Relaxed point defects in SrSiO3 (Pm-3m)

Each is one defect in a periodic cell, named by the atoms that it adds and removes. Nearby atoms may have rearranged, and its site needn't be the most stable one. Unless it was free, the lattice is the bulk crystal's, which may come from another functional.

B in place of one Si atom (BO48Si15Sr16, charge -1), loosely relaxed in r2SCAN:
80
Lattice="7.3156 7.3156 0 7.3156 0 -7.3156 0 7.3156 -7.3156" pbc="T T T"
O 12.802 12.801 -14.623
B 9.673 8.614 -13.332
Si 12.782 12.824 -12.79
Sr 7.403 10.889 -11.06
Sr 3.681 7.294 -10.965
Sr 7.377 7.422 -11.035
Sr 10.867 10.912 -11.036
O 12.83 12.773 -10.991
Sr 10.929 7.36 -10.95
O 9.142 9.145 -10.745
Si 5.537 5.437 -9.194
O 7.334 5.457 -9.174
O 5.518 7.29 -9.176
Si 5.495 9.17 -9.153
O 12.831 10.956 -9.174
Si 9.119 12.795 -9.153
O 10.998 12.771 -9.176
Si 9.131 5.51 -9.123
O 10.964 5.485 -9.145
O 1.842 7.326 -9.125
O 9.134 7.286 -9.102
O 12.803 7.324 -9.146
O 3.648 9.132 -9.124
Si 9.14 9.149 -9.103
O 7.265 9.159 -9.078
O 11.004 9.155 -9.103
Si 12.781 9.158 -9.124
O 9.13 11.024 -9.08
Sr 3.792 7.184 -7.45
Sr 7.294 0.042 -7.274
Sr 3.681 3.665 -7.338
Sr 10.928 3.679 -7.271
O 1.843 5.507 -7.306
O 5.518 5.455 -7.341
O 9.135 5.53 -7.346
Sr 7.308 7.293 -7.34
Sr 10.985 7.306 -7.328
O 1.901 9.068 -7.258
O 5.465 9.132 -7.305
O 9.148 9.142 -7.31
O 12.762 9.155 -7.346
Sr 7.298 10.994 -7.323
Sr 7.378 3.596 -7.209
O 1.901 7.372 -5.562
O 3.597 9.071 -5.559
Si 5.444 1.834 -5.483
O 7.086 1.829 -5.486
O 5.422 3.708 -5.472
O 9.144 3.887 -5.488
Si 1.854 5.437 -5.511
O 0.036 5.504 -5.496
O 3.649 5.508 -5.501
Si 5.495 5.479 -5.462
Si 9.141 5.529 -5.483
O 11.004 5.529 -5.478
O 7.265 5.554 -5.473
O 5.465 7.327 -5.5
O 9.148 7.322 -5.49
O 12.762 7.286 -5.477
Si 5.536 9.121 -5.511
O 7.332 9.133 -5.498
Si 9.155 9.134 -5.498
O 10.967 9.14 -5.491
O 5.469 10.937 -5.497
O 9.155 10.956 -5.497
O 1.84 5.505 -3.694
O 5.47 9.135 -3.694
O 9.155 9.135 -3.676
Sr 7.318 10.972 -3.661
O 5.422 1.844 -3.608
Sr 3.664 3.675 -3.641
O 5.47 5.503 -3.643
O 9.131 5.552 -3.608
Sr 7.297 7.308 -3.638
Si 1.854 1.806 -1.881
O 0.036 1.821 -1.812
O 1.84 3.621 -1.811
O 5.469 3.673 -1.812
Si 5.492 5.482 -1.834
O 7.3 5.503 -1.813

B in place of one Si atom (BO48Si15Sr16, charge +1), loosely relaxed in r2SCAN:
80
Lattice="7.3156 7.3156 0 7.3156 0 -7.3156 0 7.3156 -7.3156" pbc="T T T"
O 5.527 7.299 -12.82
O 8.458 8.46 -12.809
O 10.995 12.789 -12.795
Si 12.813 12.784 -12.832
O 10.824 9.055 -12.72
O 9.219 10.887 -12.709
B 9.492 9.475 -12.317
O 5.518 5.492 -10.965
O 5.496 9.109 -11
Sr 14.616 10.972 -10.964
O 9.164 12.752 -10.989
Sr 11.002 14.589 -10.974
Sr 7.321 7.309 -10.944
Sr 7.311 10.967 -10.95
Sr 11.071 11.026 -10.907
O 9.244 9.259 -10.83
Si 5.478 9.122 -9.179
Si 12.813 9.116 -9.152
Si 9.154 12.796 -9.198
O 9.154 14.546 -9.221
O 5.518 3.663 -9.13
O 3.67 5.485 -9.113
Si 5.518 5.489 -9.108
O 7.351 5.506 -9.143
Si 9.158 5.483 -9.059
O 5.498 7.301 -9.123
O 9.171 7.278 -9.135
O 7.322 9.133 -9.134
O 11.01 9.142 -9.103
Si 9.184 9.163 -9.091
O 5.49 10.952 -9.145
O 7.328 12.783 -9.131
O 9.162 11.024 -9.046
Sr 3.712 3.648 -7.326
Sr 7.393 3.577 -7.335
O 9.165 5.42 -7.271
O 5.519 5.475 -7.308
Sr 7.312 7.296 -7.307
Sr 10.993 7.275 -7.321
Sr 3.605 7.377 -7.315
O 5.455 9.123 -7.275
O 9.155 9.109 -7.316
O 12.811 9.108 -7.321
Sr 3.606 10.871 -7.316
Sr 7.276 10.942 -7.338
O 5.475 12.776 -7.325
O 1.831 5.574 -7.184
Si 5.392 1.774 -5.498
O 7.236 1.978 -5.468
O 5.481 3.606 -5.499
Si 1.824 5.203 -5.522
O 7.339 5.428 -5.485
O 3.664 5.481 -5.52
Si 5.503 5.46 -5.507
Si 9.172 5.453 -5.458
O 5.483 7.304 -5.486
O 9.148 7.28 -5.489
Si 5.545 9.12 -5.47
O 7.334 9.116 -5.486
Si 9.147 9.061 -5.499
O 10.962 9.088 -5.497
O 5.466 10.934 -5.484
O 9.158 10.859 -5.499
O 7.317 12.77 -5.527
O 1.829 5.634 -3.9
Sr 3.687 3.654 -3.658
O 5.492 5.457 -3.665
Sr 7.3 7.27 -3.671
O 5.456 9.131 -3.691
O 9.154 9.104 -3.684
Sr 3.675 7.284 -3.646
Si 1.841 1.782 -1.956
O 1.831 3.772 -1.992
O 3.717 1.808 -1.926
O 7.258 9.116 -1.936
O 3.649 5.474 -1.839
Si 5.484 5.461 -1.815
O 5.476 7.279 -1.845
O 1.839 1.86 -0.346
Sr 0.035 0.033 -0.064

B in place of one Si atom (BO48Si15Sr16, charge +3), loosely relaxed in r2SCAN:
80
Lattice="7.3156 7.3156 0 7.3156 0 -7.3156 0 7.3156 -7.3156" pbc="T T T"
O 8.423 8.584 -12.957
O 5.522 7.31 -12.812
O 11.001 12.79 -12.791
Si 12.808 12.783 -12.817
O 10.844 9.089 -12.73
O 9.222 10.915 -12.71
B 9.522 9.534 -12.332
O 5.528 5.486 -10.966
Sr 7.331 7.302 -10.963
O 5.464 9.117 -10.975
Sr 14.62 10.97 -10.964
O 9.165 12.767 -10.979
Sr 11 14.569 -10.982
O 9.222 9.216 -10.888
Sr 7.314 10.994 -10.929
Sr 11.08 11.029 -10.891
Si 9.158 12.791 -9.191
O 9.142 14.552 -9.2
O 5.532 3.648 -9.122
O 3.675 5.482 -9.111
Si 5.522 5.486 -9.11
O 7.351 5.496 -9.142
Si 9.155 5.483 -9.05
O 5.505 7.302 -9.125
O 9.161 7.278 -9.144
Si 5.51 9.125 -9.135
O 7.325 9.135 -9.144
O 11.005 9.138 -9.112
Si 12.809 9.121 -9.148
Si 9.184 9.15 -9.103
O 5.476 10.954 -9.141
O 9.161 11.005 -9.076
O 7.321 12.779 -9.134
Sr 3.705 3.643 -7.341
Sr 7.383 3.598 -7.305
O 9.165 5.426 -7.266
O 5.522 5.465 -7.304
Sr 3.642 7.333 -7.304
Sr 7.316 7.288 -7.301
Sr 10.985 7.274 -7.327
O 5.45 9.127 -7.292
O 9.15 9.108 -7.327
O 12.833 9.105 -7.309
Sr 3.649 10.933 -7.308
Sr 7.281 10.943 -7.336
O 5.477 12.779 -7.323
O 1.83 5.551 -7.203
Si 5.349 1.776 -5.519
O 5.47 3.597 -5.497
Si 1.83 5.192 -5.527
O 7.332 5.427 -5.478
O 3.65 5.472 -5.523
Si 5.5 5.458 -5.502
Si 9.174 5.47 -5.452
O 5.474 7.309 -5.485
O 9.146 7.277 -5.493
Si 5.536 9.123 -5.462
O 7.325 9.112 -5.494
Si 9.131 9.057 -5.516
O 10.945 9.088 -5.5
O 5.476 10.934 -5.481
O 9.151 10.851 -5.501
O 7.324 12.781 -5.526
O 7.222 1.984 -5.362
O 1.832 5.619 -3.898
Sr 3.675 3.652 -3.656
O 5.477 5.456 -3.671
Sr 3.671 7.294 -3.651
Sr 7.293 7.26 -3.686
O 5.486 9.131 -3.664
O 9.146 9.094 -3.692
Si 1.798 1.745 -1.984
O 1.842 3.759 -1.969
O 3.692 1.795 -1.915
O 7.309 9.107 -1.877
O 3.647 5.48 -1.844
Si 5.478 5.458 -1.828
O 5.485 7.287 -1.847
O 1.963 1.859 -0.341
Sr 7.3 7.267 -0.068

B in place of one Si atom (BO48Si15Sr16, atomic moments summing to 0.9 μB), loosely relaxed in r2SCAN:
80
Lattice="7.3156 7.3156 0 7.3156 0 -7.3156 0 7.3156 -7.3156" pbc="T T T"
Sr 10.92 10.883 -14.588
O 5.514 7.341 -12.799
O 10.947 12.775 -12.797
Si 12.81 12.792 -12.815
O 7.382 9.208 -12.738
O 9.08 10.908 -12.736
B 8.616 9.671 -12.275
Sr 10.925 7.362 -11.054
Sr 7.312 3.66 -10.962
Sr 7.353 7.29 -11.005
O 9.081 9.208 -11.041
Sr 10.994 10.944 -10.998
O 12.813 12.793 -10.989
Sr 10.998 14.6 -10.972
O 7.329 5.478 -9.151
Si 9.161 5.456 -9.173
O 5.506 7.297 -9.163
O 9.139 7.346 -9.172
O 3.707 9.124 -9.206
O 10.947 9.148 -9.169
Si 12.818 9.129 -9.161
O 7.326 9.151 -9.169
O 9.133 10.953 -9.173
O 12.812 10.959 -9.15
O 10.993 12.779 -9.165
O 9.162 14.573 -9.214
Si 5.489 5.485 -9.144
O 10.958 5.508 -9.122
O 12.781 7.33 -9.123
Si 5.489 9.116 -9.145
Si 9.125 9.159 -9.098
Si 9.167 12.798 -9.146
O 5.546 9.121 -7.365
O 9.162 12.731 -7.371
O 5.512 1.832 -7.288
Sr 7.358 3.616 -7.342
O 5.504 5.468 -7.331
O 9.138 5.459 -7.284
O 12.782 5.505 -7.297
Sr 7.321 7.287 -7.345
Sr 10.972 7.31 -7.322
Sr 0.095 7.364 -7.275
Sr 3.589 7.359 -7.281
O 9.14 9.146 -7.306
Sr 7.305 10.984 -7.34
Sr 10.997 10.97 -7.346
Si 5.44 1.844 -5.471
O 5.505 3.644 -5.478
Si 1.851 5.409 -5.497
O 3.703 5.43 -5.506
Si 5.489 5.484 -5.514
O 7.323 5.464 -5.479
Si 9.125 5.529 -5.47
O 1.828 7.069 -5.501
O 5.538 7.268 -5.51
O 9.14 7.321 -5.482
O 3.9 9.148 -5.491
Si 5.565 9.117 -5.508
O 7.331 9.138 -5.49
Si 9.149 9.137 -5.489
O 10.965 9.146 -5.483
O 5.533 10.99 -5.502
O 9.148 10.953 -5.489
O 7.297 12.757 -5.503
O 5.51 1.837 -3.673
O 9.132 5.456 -3.676
O 9.149 9.139 -3.674
Sr 3.675 3.673 -3.638
O 1.844 5.439 -3.639
O 5.456 5.516 -3.642
Sr 7.303 7.294 -3.64
O 5.533 9.128 -3.639
Sr 7.178 3.789 -3.525
Si 1.846 1.817 -1.895
O 1.844 3.675 -1.875
O 7.297 9.127 -1.871
O 5.457 3.676 -1.799
Si 5.441 5.529 -1.785
O 7.291 5.512 -1.801
O 1.838 1.812 -0.239

B in place of one Si atom (BO48Si15Sr16, charge +2, atomic moments summing to 0.9 μB), loosely relaxed in r2SCAN:
80
Lattice="7.3156 7.3156 0 7.3156 0 -7.3156 0 7.3156 -7.3156" pbc="T T T"
O 8.441 8.579 -12.968
O 5.526 7.31 -12.814
O 11.005 12.795 -12.79
Si 12.813 12.784 -12.815
O 10.843 9.079 -12.725
O 9.229 10.913 -12.71
B 9.519 9.522 -12.325
Sr 7.303 3.675 -10.962
O 5.526 5.491 -10.963
Sr 7.33 7.317 -10.963
O 9.17 12.766 -10.984
Sr 11.013 14.576 -10.965
O 9.228 9.219 -10.881
Sr 7.312 10.988 -10.925
Sr 11.083 11.03 -10.888
Si 9.16 12.794 -9.2
O 9.143 14.552 -9.208
O 5.538 3.65 -9.121
O 3.677 5.481 -9.11
Si 5.531 5.491 -9.11
O 7.353 5.503 -9.139
O 5.503 7.307 -9.121
O 9.167 7.279 -9.144
Si 5.507 9.124 -9.145
O 7.331 9.136 -9.144
O 11.009 9.142 -9.113
Si 12.814 9.12 -9.145
Si 9.185 9.151 -9.098
O 5.482 10.954 -9.137
O 9.167 11.011 -9.072
O 7.327 12.778 -9.133
Si 9.153 5.476 -9.048
O 5.518 1.794 -7.309
Sr 3.707 3.645 -7.339
Sr 7.388 3.592 -7.302
O 9.165 5.429 -7.265
O 5.529 5.464 -7.304
Sr 3.657 7.324 -7.315
Sr 7.317 7.293 -7.312
Sr 10.989 7.28 -7.331
O 5.455 9.129 -7.289
O 9.154 9.109 -7.322
Sr 3.657 10.936 -7.302
Sr 7.289 10.943 -7.339
O 5.478 12.78 -7.323
O 1.834 5.563 -7.19
Si 5.361 1.779 -5.505
O 5.466 3.603 -5.49
Si 1.832 5.196 -5.521
O 7.336 5.429 -5.477
O 3.659 5.482 -5.523
Si 5.502 5.453 -5.498
Si 9.176 5.467 -5.452
O 5.479 7.31 -5.484
O 9.148 7.279 -5.487
Si 5.546 9.124 -5.464
O 7.33 9.113 -5.49
Si 9.137 9.059 -5.511
O 10.951 9.09 -5.497
O 5.478 10.933 -5.479
O 9.156 10.856 -5.5
O 7.319 12.782 -5.529
O 7.225 1.988 -5.37
O 1.829 5.621 -3.897
O 5.453 1.804 -3.653
O 5.484 5.458 -3.664
Sr 7.288 7.256 -3.674
O 5.493 9.133 -3.667
O 9.144 9.101 -3.691
Sr 3.676 3.669 -3.645
Sr 3.679 7.284 -3.637
Si 1.796 1.759 -1.988
O 1.824 3.748 -1.959
O 3.674 1.812 -1.894
O 7.316 9.111 -1.865
O 3.645 5.476 -1.836
Si 5.477 5.461 -1.827
O 5.488 7.291 -1.84
O 2.007 1.843 -0.338
Sr 7.303 7.264 -0.069

K in place of one Sr atom (KO48Si16Sr15, charge +1), loosely relaxed in r2SCAN:
80
Lattice="7.3156 7.3156 0 7.3156 0 -7.3156 0 7.3156 -7.3156" pbc="T T T"
O 8.851 7.726 -12.792
O 7.727 8.851 -12.785
Si 9.38 9.376 -12.827
Si 12.814 12.811 -12.831
O 5.491 5.488 -10.96
Sr 10.956 7.315 -10.967
Sr 7.32 10.953 -10.965
O 9.154 12.799 -10.977
Sr 7.289 7.282 -10.929
O 9.253 9.246 -10.907
Sr 11.025 11.021 -10.915
Sr 14.598 10.961 -10.936
Sr 10.963 14.595 -10.938
O 9.148 7.298 -9.172
O 7.303 9.141 -9.175
O 7.307 1.854 -9.146
O 5.492 3.659 -9.11
O 3.663 5.488 -9.11
Si 5.486 5.481 -9.131
O 7.315 5.48 -9.124
Si 9.142 5.481 -9.135
O 1.858 7.304 -9.144
O 5.483 7.31 -9.125
Si 5.486 9.138 -9.134
O 11.011 9.148 -9.095
Si 12.818 9.114 -9.132
Si 9.172 9.167 -9.144
O 9.152 11.007 -9.097
Si 9.119 12.816 -9.133
Sr 10.968 7.286 -7.358
Sr 7.287 10.966 -7.361
Sr 7.32 3.622 -7.333
Sr 3.669 3.665 -7.331
O 5.485 5.482 -7.278
O 9.152 5.481 -7.317
Sr 3.627 7.317 -7.331
Sr 7.321 7.315 -7.338
O 5.489 9.147 -7.318
O 9.126 9.126 -7.334
O 5.474 1.819 -7.244
O 1.823 5.469 -7.244
Si 5.236 1.762 -5.505
O 5.526 3.563 -5.492
O 9.164 3.71 -5.484
Si 1.766 5.232 -5.503
O 3.564 5.522 -5.493
Si 5.532 5.527 -5.487
O 7.324 5.472 -5.492
Si 9.162 5.525 -5.485
O 10.978 5.489 -5.492
O 5.477 7.319 -5.491
O 9.128 7.306 -5.49
O 12.764 7.319 -5.475
O 7.31 9.125 -5.488
Si 9.095 9.09 -5.484
O 10.88 9.118 -5.486
O 3.714 9.16 -5.488
Si 5.529 9.158 -5.484
O 9.121 10.876 -5.485
O 5.494 10.974 -5.493
O 7.323 12.759 -5.476
O 5.514 1.797 -3.755
O 1.801 5.511 -3.754
O 5.48 5.476 -3.705
O 5.486 9.15 -3.662
Sr 3.672 3.666 -3.649
Sr 7.315 7.31 -3.624
O 9.128 9.124 -3.646
O 3.7 1.831 -1.888
O 5.491 3.648 -1.868
O 1.836 3.697 -1.89
O 7.31 5.45 -1.88
O 3.654 5.487 -1.869
O 5.453 7.307 -1.88
Si 1.825 1.822 -1.821
Si 5.51 5.505 -1.833
O 1.952 1.951 -0.055
Sr 3.703 3.698 -0.068
K 7.292 7.29 -0.055
O 5.462 5.459 -0.023

K in place of one Sr atom (KO105Si35Sr34, charge -1), relaxed in r2SCAN:
175
Lattice="0 -7.3156 -10.9733 7.3156 -10.9733 0 -10.9733 0 7.3156" pbc="T T T"
Si 5.505 -16.479 -9.163
Si 1.809 -9.127 -9.162
O 3.653 -16.457 -9.143
O 5.485 -14.627 -9.141
Si 1.827 -12.798 -9.144
O 3.657 -12.802 -9.144
O 1.83 -10.979 -9.142
O -0.001 -9.171 -9.119
O -1.856 -7.316 -9.119
O 1.829 -16.46 -7.315
O 5.483 -16.459 -7.311
Sr -0.003 -14.635 -7.312
Sr 3.66 -14.634 -7.318
O 1.827 -12.804 -7.313
Sr -0.002 -10.973 -7.317
Sr 3.654 -10.971 -7.319
O -1.833 -9.148 -7.311
O 1.83 -9.148 -7.311
Sr -3.658 -7.316 -7.317
Sr -0.001 -7.317 -7.33
Si -1.846 -16.479 -5.467
O 0.005 -16.457 -5.488
Si 1.824 -16.46 -5.484
O -1.826 -14.626 -5.487
O 1.83 -14.629 -5.485
O 5.486 -14.631 -5.486
O -3.657 -12.802 -5.486
Si -1.83 -12.809 -5.486
O 0.001 -12.802 -5.485
Si 1.829 -12.803 -5.487
O 3.656 -12.801 -5.488
Si 5.486 -12.8 -5.482
O -5.485 -10.976 -5.487
O -1.829 -10.976 -5.484
O 1.827 -10.974 -5.486
Si -5.493 -9.145 -5.487
O -3.66 -9.145 -5.484
Si -1.829 -9.144 -5.494
O -0.001 -9.144 -5.486
Si 1.828 -9.144 -5.493
O 3.658 -9.145 -5.487
O -5.487 -7.316 -5.484
O -1.83 -7.316 -5.486
O 1.828 -7.317 -5.486
O -3.661 -5.487 -5.485
Si -1.829 -5.487 -5.493
O 0 -5.489 -5.487
O -1.803 -16.435 -3.656
Sr -3.657 -14.646 -3.657
Sr -0.001 -14.633 -3.656
Sr 3.661 -14.628 -3.654
O -5.484 -12.803 -3.658
O -1.829 -12.802 -3.657
O 1.828 -12.801 -3.659
O 5.484 -12.804 -3.663
Sr -7.317 -10.974 -3.658
Sr -3.659 -10.975 -3.659
Sr 0 -10.974 -3.658
Sr 3.659 -10.972 -3.657
O -9.119 -9.172 -3.658
O -5.486 -9.145 -3.657
O -1.829 -9.145 -3.658
O 1.826 -9.145 -3.66
Sr -7.33 -7.317 -3.657
Sr -3.659 -7.315 -3.659
Sr 0.001 -7.315 -3.659
O -5.486 -5.488 -3.657
O -1.83 -5.489 -3.66
O 1.829 -5.489 -3.661
Sr 0 -3.657 -3.658
O 5.461 -10.972 -1.855
O 0 -1.855 -1.856
O -3.658 -16.435 -1.802
O -1.826 -14.627 -1.825
Si -5.487 -12.809 -1.829
O -3.657 -12.802 -1.828
Si -1.829 -12.81 -1.829
O 0.002 -12.8 -1.829
Si 1.835 -12.802 -1.828
O 3.653 -12.803 -1.832
Si 5.505 -12.783 -1.812
O -5.484 -10.976 -1.828
O -1.829 -10.974 -1.828
O 1.828 -10.972 -1.828
O -7.311 -9.149 -1.826
Si -5.494 -9.145 -1.829
O -3.658 -9.145 -1.829
Si -1.829 -9.145 -1.829
O 0 -9.144 -1.829
Si 1.836 -9.144 -1.828
O 3.654 -9.141 -1.832
O -9.119 -7.317 -1.803
O -5.486 -7.317 -1.829
O -1.829 -7.315 -1.829
O 1.827 -7.313 -1.829
Si -9.163 -5.507 -1.846
O -7.311 -5.486 -1.826
Si -5.493 -5.488 -1.83
O -3.66 -5.49 -1.829
Si -1.828 -5.48 -1.829
O -0.001 -5.488 -1.829
Si 1.829 -5.481 -1.829
O -5.487 -3.658 -1.829
O -1.832 -3.662 -1.833
Sr -3.658 -14.633 0
O -5.487 -12.801 0.003
O -1.828 -12.8 0.002
O 1.828 -12.802 -0.001
Sr -3.658 -10.974 0.002
Sr 0.002 -10.974 0.001
Sr 3.672 -10.973 -0.001
O -5.484 -9.145 0.002
O -1.828 -9.144 0.001
O 1.828 -9.144 0
O 5.461 -9.118 0
Sr -7.317 -7.318 -0.001
Sr -3.658 -7.316 0
Sr 0.001 -7.314 0.001
Sr 3.659 -7.315 0
O -9.142 -5.486 0.005
O -5.486 -5.489 0.001
O -1.829 -5.488 -0.001
O 1.826 -5.487 0
Sr -7.319 -3.662 -0.003
Sr -3.657 -3.657 -0.002
Sr -0.001 -3.644 -0.001
O -1.855 -1.855 -0.001
K 0 0 0
O -3.658 -12.8 1.829
Si -1.829 -12.802 1.835
O 0.003 -12.803 1.827
O -5.486 -10.973 1.828
O -1.828 -10.973 1.828
O 1.829 -10.974 1.826
Si -5.486 -9.146 1.835
O -3.657 -9.145 1.828
Si -1.829 -9.145 1.836
O 0.002 -9.144 1.827
Si 1.835 -9.145 1.829
O -5.485 -7.315 1.828
O -1.829 -7.314 1.826
O 1.827 -7.313 1.829
Si -9.144 -5.489 1.824
O -7.313 -5.489 1.83
Si -5.487 -5.487 1.829
O -3.659 -5.488 1.827
Si -1.828 -5.481 1.828
O -0.001 -5.487 1.828
O -9.144 -3.659 1.829
O -5.488 -3.66 1.827
O -1.832 -3.663 1.83
Si -5.482 -1.829 1.827
O -3.663 -1.832 1.83
Si -1.812 -1.811 1.809
Sr -3.657 -10.973 3.673
Sr 0 -10.974 3.659
O -5.487 -9.142 3.653
O -1.825 -9.142 3.654
Sr -7.312 -7.319 3.661
Sr -3.656 -7.317 3.659
O -5.485 -5.485 3.656
O -1.829 -5.487 3.658
Sr -7.318 -3.656 3.66
Sr -3.655 -3.655 3.654
O -9.141 -1.831 3.653
O -5.486 -1.83 3.657
O -1.802 -10.973 5.461
Si -5.467 -9.162 5.505
O -3.656 -9.118 5.461
O -5.488 -7.31 5.484
O -7.315 -5.487 5.486
Si -5.484 -5.492 5.486
O -9.143 -3.663 5.483
Si -9.163 -1.811 5.505
O -7.311 -1.833 5.485

Ti in place of one Si atom (O48Si15Sr16Ti), loosely relaxed in r2SCAN:
80
Lattice="7.3156 7.3156 0 7.3156 0 -7.3156 0 7.3156 -7.3156" pbc="T T T"
Ti 9.146 9.145 -12.802
Si 12.803 12.8 -12.803
Sr 3.664 7.316 -10.969
Sr 7.299 7.299 -10.959
Sr 10.982 10.977 -10.968
Sr 14.626 10.972 -10.97
O 12.8 12.799 -10.969
O 9.142 9.143 -10.859
O 3.667 9.142 -9.153
O 5.485 3.661 -9.146
Si 5.486 5.486 -9.144
O 7.31 5.483 -9.145
Si 9.143 5.483 -9.146
O 5.484 7.309 -9.143
O 9.145 7.303 -9.134
Si 5.487 9.143 -9.146
O 7.307 9.141 -9.135
Si 9.144 9.141 -9.105
O 10.982 9.142 -9.134
Si 12.802 9.142 -9.145
O 9.145 10.979 -9.133
Si 9.143 12.799 -9.145
O 10.977 12.797 -9.148
Sr 3.662 3.658 -7.317
Sr 7.303 3.668 -7.328
O 5.486 5.485 -7.321
O 9.145 5.498 -7.326
Sr 3.666 7.296 -7.331
Sr 7.309 7.312 -7.323
Sr 10.98 7.314 -7.32
O 5.494 9.14 -7.326
O 9.144 9.142 -7.307
O 12.792 9.142 -7.325
Sr 7.308 10.972 -7.323
O 9.142 12.786 -7.326
Si 5.447 1.826 -5.487
O 7.202 1.825 -5.487
O 5.476 3.664 -5.487
O 9.142 3.77 -5.485
Si 1.83 5.448 -5.488
O 3.667 5.474 -5.486
Si 5.487 5.484 -5.487
O 7.307 5.498 -5.488
Si 9.144 5.525 -5.488
O 10.982 5.499 -5.487
O 1.827 7.203 -5.49
O 5.496 7.304 -5.489
O 9.144 7.323 -5.488
O 12.792 7.304 -5.488
O 3.773 9.138 -5.49
Si 5.527 9.142 -5.487
O 7.325 9.141 -5.488
Si 9.145 9.145 -5.486
O 10.965 9.142 -5.488
O 5.498 10.98 -5.488
O 9.143 10.966 -5.487
O 7.307 12.789 -5.488
O 5.477 1.826 -3.65
Sr 3.664 3.655 -3.655
O 1.829 5.474 -3.65
O 5.485 5.486 -3.654
Sr 7.309 7.312 -3.653
O 9.144 9.142 -3.666
Sr 7.301 3.669 -3.645
O 9.145 5.499 -3.65
Sr 3.67 7.304 -3.646
O 5.497 9.142 -3.649
Si 1.829 1.825 -1.868
O 1.829 3.663 -1.84
O 5.484 3.661 -1.828
O 3.661 5.485 -1.829
Si 5.485 5.484 -1.829
O 7.309 5.485 -1.829
O 5.485 7.308 -1.829
O 9.144 7.303 -1.843
O 7.306 9.143 -1.84
O 1.829 1.823 -0.114
Sr 3.669 3.668 -0.01
O 5.485 5.485 -0.005
Sr 7.304 7.301 -0.015

Ti in place of one Si atom (O48Si15Sr16Ti, charge +2), loosely relaxed in r2SCAN:
80
Lattice="7.3156 7.3156 0 7.3156 0 -7.3156 0 7.3156 -7.3156" pbc="T T T"
O 8.67 7.591 -12.811
O 7.564 8.723 -12.796
Ti 9.378 9.376 -12.807
Si 12.799 12.793 -12.803
Sr 7.31 10.98 -10.951
O 9.157 12.825 -10.96
Sr 7.29 3.652 -10.939
O 5.488 5.483 -10.944
Sr 3.655 7.286 -10.939
Sr 7.267 7.264 -10.87
Sr 11.036 11.033 -10.907
O 9.232 9.227 -10.85
O 9.153 7.3 -9.165
O 7.308 9.146 -9.166
Si 12.81 9.141 -9.158
Si 9.145 12.809 -9.16
O 7.306 1.833 -9.126
O 5.492 3.657 -9.105
O 3.659 5.489 -9.103
Si 5.487 5.482 -9.119
O 7.313 5.475 -9.12
Si 9.144 5.491 -9.132
O 1.835 7.303 -9.123
O 5.478 7.308 -9.119
Si 5.496 9.14 -9.133
Si 9.163 9.158 -9.105
O 11.018 9.151 -9.092
O 9.155 11.016 -9.089
Sr 10.971 7.289 -7.352
Sr 7.293 10.966 -7.352
Sr 3.672 3.666 -7.315
Sr 7.309 3.664 -7.341
O 5.481 5.478 -7.281
O 9.158 5.503 -7.331
Sr 3.667 7.307 -7.339
Sr 7.317 7.314 -7.339
O 9.132 9.128 -7.326
O 5.51 9.152 -7.332
O 5.515 1.793 -7.238
O 1.797 5.518 -7.229
Si 5.257 1.759 -5.489
O 5.542 3.562 -5.489
O 9.134 3.844 -5.481
Si 1.766 5.243 -5.486
O 3.571 5.534 -5.489
Si 5.543 5.538 -5.488
O 7.319 5.506 -5.489
O 10.985 5.495 -5.49
Si 9.156 5.579 -5.488
O 5.51 7.313 -5.488
O 9.135 7.321 -5.49
O 12.765 7.295 -5.487
O 3.846 9.124 -5.487
Si 5.582 9.149 -5.488
O 7.326 9.132 -5.487
Si 9.11 9.103 -5.489
O 10.892 9.121 -5.486
O 9.129 10.882 -5.485
O 5.497 10.979 -5.489
O 7.302 12.753 -5.488
O 5.518 1.793 -3.741
Sr 3.674 3.666 -3.662
O 1.797 5.519 -3.747
O 5.483 5.475 -3.695
Sr 3.668 7.303 -3.637
Sr 7.317 7.311 -3.636
O 9.131 9.125 -3.65
O 5.51 9.153 -3.645
Si 1.847 1.842 -1.872
O 3.703 1.835 -1.885
O 1.84 3.699 -1.89
O 5.492 3.656 -1.87
O 3.66 5.487 -1.871
Si 5.487 5.482 -1.857
O 7.312 5.475 -1.854
O 5.477 7.308 -1.858
O 1.916 1.913 -0.125
Sr 3.722 3.715 -0.07
Sr 7.266 7.27 -0.104
O 5.488 5.484 -0.031
